Relaxed structures: amorphous Hf61Y39 oxynitride with 22% N

A learned potential made each cell by melting and quenching, and DFT then relaxed it at 0 K.

A cell of the glass, with its volume free (Hf23N13O49Y15), relaxed in r2SCAN+rVV10:
100
Lattice="10.9222 0 0 0 10.9222 0 0 0 10.9222" pbc="T T T"
O 5.283 2.803 0.012
Y 3.422 1.494 0.102
O 7.699 10.433 0.07
O 5.783 8.645 0.243
Hf 2.033 9.421 0.359
O 8.691 4.735 0.801
Y 2.647 4.897 0.946
Hf 6.523 5.277 1.221
O 6.873 1.36 1.55
O 9.611 7.262 1.488
O 10.505 3.436 1.642
Hf 6.196 10.203 1.555
O 1.977 0.077 1.686
O 4.51 0.457 1.8
O 2.759 2.84 1.784
Hf 8.569 2.522 1.902
N 4.647 5.223 1.924
O 2.472 8.354 2.025
N 9.944 0.796 2.133
Hf 10.169 5.463 2.128
Hf 0.861 1.845 2.184
O 6.937 6.894 2.345
O 7.031 3.775 2.541
O 1.244 5.769 2.571
Y 5.07 2.655 2.766
O 5 9.143 3.021
N 7.526 9.809 3.078
Hf 3.228 10.315 3.215
Hf 8.519 7.811 3.316
Y 4.863 6.902 3.43
Hf 0.991 7.861 3.41
O 10.248 9.035 3.601
Hf 9.065 0.135 3.835
O 8.64 2.184 3.925
N 9.398 5.939 3.888
O 0.589 3.021 3.967
O 2.088 0.701 4.285
O 4.691 0.415 4.45
Hf 1.68 4.623 4.548
N 2.242 8.963 4.54
O 3.326 3.244 4.693
Y 7.804 4.303 4.676
O 3.45 5.809 4.732
Hf 6.13 9.709 4.73
O 5.96 3.004 4.92
O 6.076 5.714 4.878
O 1.074 6.642 4.991
O 7.738 8.296 5.24
O 10.268 0.337 5.49
O 5.013 8.188 5.543
O 7.508 0.051 5.574
Hf 3.449 1.478 5.792
Hf 4.698 4.474 5.794
Hf 1.11 10.163 5.788
Y 10.644 2.519 6.07
Y 2.837 7.345 6.286
N 0.845 4.438 6.366
O 8.324 5.682 6.482
Y 10.362 6.472 6.463
O 8.483 2.994 6.578
N 10.798 8.758 6.599
O 1.697 1.126 6.814
Y 6.521 1.635 6.772
Y 6.621 7.135 6.778
O 4.645 0.204 7.009
O 4.495 2.756 7.026
Y 9.014 10.008 7.089
O 3.397 5.218 7.318
O 2.436 9.37 7.27
O 6.011 5.018 7.398
Hf 7.936 4.373 7.969
O 1.18 6.678 8.002
Hf 1.646 4.711 8.336
O 7.426 0.225 8.424
O 0.085 3.011 8.427
N 5.296 8.356 8.422
Hf 3.946 10.005 8.509
N 8.337 8.305 8.6
Y 0.774 8.726 8.64
O 10.568 10.902 8.635
O 6.76 2.821 8.727
Hf 1.174 1.358 8.964
Y 4.765 4.01 8.997
N 9.43 5.09 9.051
O 2.725 2.944 9.216
Hf 6.871 9.43 9.386
N 2.467 10.811 9.726
O 5.235 0.156 9.916
O 2.994 8.289 9.941
O 3.537 5.582 9.97
N 6.473 5.898 10.143
Hf 4.808 7.2 10.058
Hf 6.775 1.511 10.267
Hf 10.29 3.605 10.337
Y 8.668 6.72 10.267
O 0.91 4.871 10.432
O 8.723 2.131 10.7
O 0.193 9.075 10.809
Y 9.878 0.046 10.898
N 0.633 1.763 10.886

A cell of the glass, with its volume free (Hf23N14O46Y14), relaxed in r2SCAN+rVV10:
97
Lattice="11.0209 0 0 0 11.0209 0 0 0 11.0209" pbc="T T T"
O 6.375 7.341 0.154
O 4.535 3.653 0.312
O 6.491 10.247 0.336
Hf 2.091 0.312 0.437
N 9.206 2.594 0.424
O 2.976 7.001 0.39
Hf 7.862 0.884 0.564
O 0.122 4.588 0.674
O 9.002 8.137 0.778
Hf 10.189 9.848 1.044
N 8.084 5.097 1.258
O 2.927 9.493 1.31
N 0.698 0.163 1.944
Y 5.051 10.392 1.943
O 3.499 1.11 1.958
Hf 9.695 3.952 2.047
O 4.961 5.8 2.031
Hf 6.984 6.719 2.042
O 6.432 1.213 2.127
Y 4.95 2.828 2.173
Hf 3.621 7.521 2.246
O 0.177 8.367 2.224
N 9.005 0.043 2.286
O 5.46 8.22 2.626
O 0.411 2.901 2.998
Hf 1.452 9.636 3.1
O 8.034 8.07 3.234
Hf 10.4 1.168 3.371
O 8.789 2.693 3.451
O 3.307 3.782 3.464
O 10.17 5.397 3.516
O 3.299 9.25 3.743
Y 2.373 1.86 3.776
N 2.862 6.475 3.813
Y 7.539 0.633 4.001
Y 9.941 7.496 3.964
O 5.875 3.501 4.127
Hf 4.678 5.288 4.12
O 5.9 10.203 4.068
Y 1.232 4.743 4.231
N 6.592 6.136 4.19
O 1.075 0.199 4.385
Hf 6.499 8.19 4.685
O 4.186 1.264 4.854
Y 7.997 4.359 4.915
O 0.592 8.669 4.856
Hf 4.244 10.268 5.329
N 9.835 0.795 5.444
O 1.441 2.927 5.622
Y 2.482 7.629 5.722
O 7.769 9.385 5.838
N 4.719 8.229 5.862
O 6.934 1.416 5.957
Hf 5.354 2.596 5.994
O 4.322 4.842 6.125
Hf 0.295 10.391 6.134
O 9.788 4.004 6.168
O 9.544 6.96 6.153
O 1.437 5.722 6.254
O 2.438 9.927 6.267
O 6.756 4.017 6.689
Hf 10.711 2.33 6.758
O 6.766 7.079 7.092
O 5.028 10.602 7.155
Y 2.574 3.992 7.347
Y 7.976 0.247 7.398
Hf 8.515 8.144 7.358
N 0.897 0.659 7.565
N 4.197 2.275 7.632
Y 10.624 5.592 7.616
O 9.874 9.793 7.605
Hf 5.659 5.43 7.654
Hf 5.221 8.638 7.828
Y 3.081 0.281 8.103
O 9.492 1.623 8.338
O 0.627 3.583 8.282
O 7.055 9.397 8.515
O 4.703 6.915 8.731
O 3.426 9.154 8.81
O 3.878 4.502 8.97
Hf 10.721 0.073 9.2
N 0.774 6.936 9.207
O 8.79 7.501 9.212
O 6.306 4.663 9.394
N 9.426 4.693 9.481
Hf 4.811 2.68 9.602
Hf 2.084 8.191 9.996
O 3.616 1.081 10.158
O 6.731 2.096 10.211
Hf 10.799 3.302 10.202
O 0.768 1.482 10.354
Hf 7.624 8.806 10.45
N 9.035 10.573 10.447
Hf 7.867 3.986 10.5
N 0.876 9.839 10.452
Y 4.662 5.768 10.68
Y 10.164 6.508 10.729

A cell of the glass, with its volume free (Hf22N13O47Y15), relaxed in r2SCAN+rVV10:
97
Lattice="11.0077 0 0 0 11.0077 0 0 0 11.0077" pbc="T T T"
Hf 9.969 4.655 0.134
N 8.43 3.206 0.32
Hf 6.493 9.821 0.266
Hf 6.751 4.536 0.586
O 4.567 10.72 0.632
O 2.705 2.41 0.743
N 5.603 6.244 0.853
O 7.926 8.37 0.967
Hf 9.004 1.458 1.24
Hf 0.685 10.69 1.187
Y 4.715 1.862 1.307
O 7.26 0.318 1.401
N 0.154 1.759 1.455
Y 1.515 6.773 1.463
O 2.657 4.991 1.7
N 10.909 4.929 1.927
Hf 1.485 3.407 2.102
O 8.091 5.516 2.143
Hf 6.752 7.243 2.201
O 5.811 3.671 2.267
O 10.765 7.72 2.44
O 5.858 9.084 2.4
O 9.894 10.69 2.381
O 1.621 9.928 2.689
O 8.359 1.966 3.125
Y 3.726 9.652 3.052
Y 4.175 5.164 3.217
O 4.972 0.615 3.254
Hf 9.795 6.146 3.255
O 3.208 2.901 3.474
O 2.851 7.379 3.453
Y 7.127 10.781 3.646
Y 7.457 3.876 3.713
Y 10.427 1.497 3.844
O 5.945 6.292 3.818
Hf 10.143 9.168 3.76
N 8.497 7.984 3.88
O 0.506 3.377 4.025
Hf 4.85 2.006 4.806
O 9.281 10.818 4.841
O 8.682 5.301 4.855
O 0.126 6.017 4.904
N 2.937 5.087 5.216
O 3.275 10.003 5.247
Hf 2.092 3.266 5.32
Hf 2.08 6.916 5.313
O 0.267 8.623 5.329
N 5.982 3.632 5.382
Y 7.092 7.144 5.421
O 6.471 0.913 5.47
O 0.72 1.123 5.629
N 9.237 2.591 5.748
O 6.168 9.052 5.85
Hf 10.247 4.391 5.934
N 3.516 2.2 6.243
O 3.83 7.185 6.424
Hf 9.931 0.658 6.62
Hf 7.398 2.425 6.59
Hf 4.292 9.096 6.609
O 0.922 3.828 6.924
Hf 10.231 7.757 6.896
Y 2.345 0.458 6.965
Y 4.501 4.886 6.981
O 8.244 7.337 7.203
O 9.437 9.745 7.194
O 1.168 7.121 7.336
O 9.891 5.504 7.565
O 4.966 10.689 7.657
Y 7.043 10.039 7.763
N 8.223 0.953 7.862
O 5.95 6.194 8.083
O 2.871 9.523 8.176
O 0.265 0.454 8.302
N 7.315 3.621 8.271
Hf 7.868 5.593 8.376
Y 1.153 5.295 8.625
O 3.289 5.226 8.754
O 10.319 8.229 8.829
O 3.127 1.312 8.897
Hf 9.74 10.377 9.249
Y 1.398 8.666 9.537
Hf 4.092 10.69 9.587
Hf 7.419 2.067 9.667
O 8.027 9.299 9.68
O 6.221 0.366 9.8
O 5.264 8.873 9.808
Y 4.552 6.763 9.925
O 0.313 3.755 9.993
Y 1.457 1.864 10.06
O 9.056 0.882 10.337
N 8.327 5.88 10.313
O 0.018 6.49 10.621
Hf 9.33 7.793 10.636
O 5.816 3.005 10.671
O 2.06 10.647 10.653
O 2.665 7.51 10.762
N 10.644 9.498 10.907

A cell of the glass, with its volume free (Hf24N14O48Y14), relaxed in r2SCAN+rVV10:
100
Lattice="11.0097 0 0 0 11.0097 0 0 0 11.0097" pbc="T T T"
O 10.237 5.353 0.243
O 3.512 2.061 0.416
N 5.201 3.972 0.47
O 5.817 0.905 0.609
O 4.187 6.957 0.653
O 6.181 8.876 0.663
O 3.083 10.525 0.677
O 1.503 8.318 0.811
N 2.032 4.693 1.133
O 7.553 5.227 1.139
O 0.31 0.468 1.188
Hf 7.044 10.455 1.48
Y 7.001 3.007 1.65
O 9.646 7.395 1.674
Hf 3.663 3.701 1.842
O 9.293 2.972 1.859
Hf 9.352 5.385 1.987
Y 6.36 7.19 2.018
Hf 1.323 9.967 1.997
Hf 3.998 0.739 2.061
Y 0.657 2.812 2.08
Y 2.389 6.748 2.063
O 5.188 2.344 2.828
O 7.94 0.945 2.851
O 2.629 2.188 2.874
O 7.697 9.09 2.872
O 5.465 10.562 2.98
O 10.678 4.489 3.282
N 0.4 8.66 3.339
O 8.087 6.45 3.439
N 4.571 7.591 3.357
N 2.745 10.578 3.411
O 4.29 4.694 3.522
Hf 9.416 8.094 3.653
O 0.022 1.652 3.891
O 7.479 3.602 3.891
Hf 9.174 2.306 4.038
Hf 4.169 9.379 4.217
N 2.013 6.122 4.319
Hf 5.503 3.254 4.61
Y 7.244 10.721 4.616
Hf 3.977 6.314 4.897
Y 1.715 1.056 5.123
Hf 0.59 4.861 5.094
Hf 1.066 7.95 5.14
O 9.026 9.465 5.088
Y 8.192 5.291 5.263
N 10.258 6.685 5.258
O 6.256 1.606 5.495
O 5.92 5.051 5.507
O 8.885 1.039 5.621
O 9.715 3.698 5.608
N 3.203 8.211 5.738
O 0.726 9.944 5.748
O 5.364 10.227 5.756
O 1.524 3.181 5.97
O 4.095 2.731 6.108
Hf 9.849 10.56 6.555
O 3.75 5.598 6.916
N 6.071 7.554 6.94
O 3.228 10.928 6.903
Hf 4.932 1.09 6.974
O 0.476 0.78 7.136
O 1.027 5.394 7.055
O 0.72 8.054 7.325
Hf 4.631 8.947 7.25
Y 10.508 2.725 7.515
O 7.931 5.379 7.482
Hf 5.879 5.568 7.535
Hf 2.942 3.673 7.674
Y 10.145 6.432 7.71
Hf 1.654 9.868 7.704
N 8.578 9.645 7.892
Hf 2.27 6.734 8.075
O 6.275 1.41 8.425
Hf 7.179 8.096 8.584
N 3.142 8.52 8.642
O 3.723 1.86 8.695
O 1.37 3.01 8.733
O 5.125 3.987 8.67
O 9.271 1.307 8.763
O 10.09 4.432 8.874
N 5.863 9.66 8.881
Hf 7.675 0.058 9.015
N 2.792 5.132 9.302
O 8.916 7.206 9.446
O 0.965 10.368 9.447
N 6.171 6.394 9.487
O 0.685 6.613 9.453
Y 8.166 5 9.928
Hf 5.27 2.366 10.091
Y 1.899 1.195 10.155
Hf 0.902 4.593 10.158
Hf 4.545 5.484 10.341
O 7.539 2.759 10.514
Y 4.231 8.963 10.599
Y 10.571 7.876 10.778
O 0.393 2.697 10.926
O 8.345 10.707 10.929
Y 9.538 1.598 11

A cell of the glass, with its volume free (Hf22N13O47Y15), relaxed in r2SCAN+rVV10:
97
Lattice="10.909 0 0 0 10.909 0 0 0 10.909" pbc="T T T"
N 2.567 4.429 0.113
O 1.072 10.168 0.122
O 9.365 10.001 0.234
O 3.637 1.432 0.321
Hf 4.342 3.405 0.595
O 6.698 0.038 0.777
O 0.504 2.086 0.828
O 5.283 5.158 0.84
Y 1.878 6.578 0.783
O 6.055 7.783 0.785
Hf 8.488 0.722 1.089
O 0.054 5.065 1.308
O 3.552 9.999 1.429
O 9.061 7.166 1.481
Y 7.148 6.016 1.633
Hf 1.46 3.656 1.798
Y 1.729 0.461 1.876
O 6.028 2.76 1.948
Hf 4.519 8.327 1.998
Y 5.066 0.68 2.229
O 3.456 3.198 2.384
N 3.442 6.722 2.374
Hf 9.918 8.79 2.444
O 0.72 7.572 2.563
O 8.938 1.919 2.694
O 8.46 10.221 2.695
O 0.217 10.394 3.096
N 8.096 4.819 3.262
Y 10.186 5.676 3.3
O 1.265 2.237 3.414
Hf 7.318 2.868 3.384
O 5.848 9.257 3.418
Y 4.261 4.932 3.457
N 1.612 5.06 3.569
O 5.996 6.562 3.647
O 3.474 8.739 3.934
O 3.593 0.565 3.993
Hf 2.14 7.082 3.975
N 6.48 1.089 4.145
N 9.359 8.083 4.282
Y 10.43 1.399 4.362
Hf 7.397 10.221 4.368
O 10.272 3.796 4.693
O 6.228 3.852 5.048
Hf 7.289 5.544 4.978
Hf 1.562 3.682 5.09
Hf 5.154 7.976 5.075
O 3.6 3.732 5.283
O 3.734 6.376 5.27
Hf 2.76 10.192 5.274
Y 4.856 1.866 5.614
N 1.435 8.171 5.644
Hf 10.515 9.075 5.64
O 0.815 10.767 5.639
O 8.935 0.056 5.702
O 6.744 9.047 6.005
O 0.468 2.247 6.342
O 6.058 6.565 6.308
O 8.675 5.787 6.429
N 4.04 9.013 6.564
O 3.128 0.747 6.745
O 1.192 4.862 6.672
Y 9.998 4.108 6.924
Hf 4.525 5.123 6.922
N 6.063 0.914 7.338
Hf 2.496 7.912 7.375
Hf 8.282 0.741 7.54
Y 7.944 7.604 7.548
O 9.956 8.661 7.453
Hf 1.131 0.702 7.573
Hf 5.639 9.859 7.734
O 8.316 2.777 7.756
O 3.857 3.438 7.818
N 3.415 6.217 8.214
O 6.089 4.954 8.363
N 1.701 9.537 8.454
O 7.644 10.03 8.509
N 10.219 0.528 8.587
Y 1.985 4.334 8.745
O 6.138 8.052 8.833
Y 4.181 1.58 8.907
O 1.715 2.001 9.005
N 10.576 4.132 9.183
O 4.487 10.324 9.319
Hf 7.292 3.627 9.356
Hf 10.59 9.244 9.476
O 8.909 7.79 9.565
Hf 10.604 2.234 9.886
Y 5.062 6.449 9.873
O 5.677 2.76 10.012
O 0.572 7.492 10.141
Hf 2.852 9.668 10.276
O 8.608 2.136 10.515
Y 9.84 5.958 10.469
Y 7.346 9.061 10.521
O 7.808 5.122 10.552
O 3.485 7.868 10.777

A cell of the glass, with its volume free (Hf23N13O49Y15), relaxed in r2SCAN+rVV10:
100
Lattice="11.0487 0 0 0 11.0487 0 0 0 11.0487" pbc="T T T"
O 6.825 6.587 0.144
Hf 0.854 5.114 0.16
O 1.91 0.917 0.55
O 3.76 9.442 0.542
Y 2.424 7.739 0.617
O 7.493 2.91 0.83
Hf 5.001 5.409 0.914
O 5.162 3.363 1.023
O 0.45 3.332 1.106
N 0.596 9.162 1.094
N 3.018 5.171 1.217
O 4.459 0.951 1.396
Y 3.062 2.882 1.405
Y 9.457 2.302 1.538
O 0.856 6.387 1.722
O 7.987 0.626 1.936
O 8.945 8.602 1.865
N 6.034 8.742 1.932
Hf 7.531 7.124 2.092
Hf 0.824 10.858 2.127
Hf 6.201 1.707 2.195
Y 4.265 10.111 2.616
O 3.349 7.589 2.701
N 5.943 5.793 2.791
O 8.92 5.841 2.913
Y 10.66 7.644 2.965
Hf 7.536 9.975 3.027
O 10.657 1.127 3.056
Hf 2.407 5.718 3.195
N 2.378 0.283 3.436
N 5.944 0.066 3.547
O 2.543 3.565 3.495
Hf 7.361 4.408 3.596
O 9.152 3.267 3.755
N 6.133 2.876 3.854
O 0.312 9.552 3.935
Hf 5.13 7.432 3.998
N 7.205 7.997 4.045
N 0.84 6.165 4.405
Hf 2.137 1.97 4.642
O 8.704 10.81 4.556
O 3.645 6 4.824
Hf 9.66 1.532 4.897
O 3.814 9.065 4.869
Hf 2.032 9.882 4.934
Y 10.088 5.145 5.027
O 9.56 7.354 5.301
Y 6.183 1.143 5.451
O 3.872 2.151 5.528
O 0.419 2.854 5.526
O 7.655 5.049 5.469
Y 4.476 4.292 5.925
Y 9.894 9.437 5.908
Hf 7.592 7.384 6.046
O 5.57 7.47 5.985
O 8.112 2.05 6.125
O 2.092 0.4 6.174
Y 1.784 6.598 6.419
O 10.415 0.463 6.491
O 1.155 8.946 6.588
O 7.988 9.167 6.872
O 5.759 2.73 7.148
O 5.378 10.868 7.131
Hf 7.445 3.835 7.177
O 0.013 5.565 7.248
Y 4.395 8.81 7.307
N 2.658 4.299 7.372
Hf 0.763 3.548 7.492
O 9.53 3.568 7.513
O 5.761 5.207 7.466
Y 3.871 1.402 7.673
N 8.175 6.353 7.865
O 3.376 6.956 7.872
Hf 1.091 10.68 7.922
Y 9.52 1.394 8.442
N 0.926 1.691 8.382
Y 7.103 10.236 8.648
O 5.926 8.149 8.735
Hf 9.648 5.374 8.797
O 10.386 10.13 8.843
N 2.907 10.52 8.781
Hf 6.517 6.214 9.044
O 7.449 1.453 9.118
Hf 3.329 5.345 9.127
O 7.67 4.234 9.271
O 11.018 3.974 9.552
O 4.552 1.858 9.736
O 5.189 4.678 9.917
O 1.801 6.349 9.932
Hf 6.336 2.872 10.183
O 5.57 10.455 10.154
O 2.351 3.673 10.282
Hf 0.864 2.187 10.37
O 10.178 6.416 10.449
O 7.77 9.08 10.384
Hf 3.76 0.118 10.55
O 10.088 1.445 10.644
O 4.378 6.987 10.644
Y 9.869 8.74 10.703
Hf 5.736 8.603 10.959
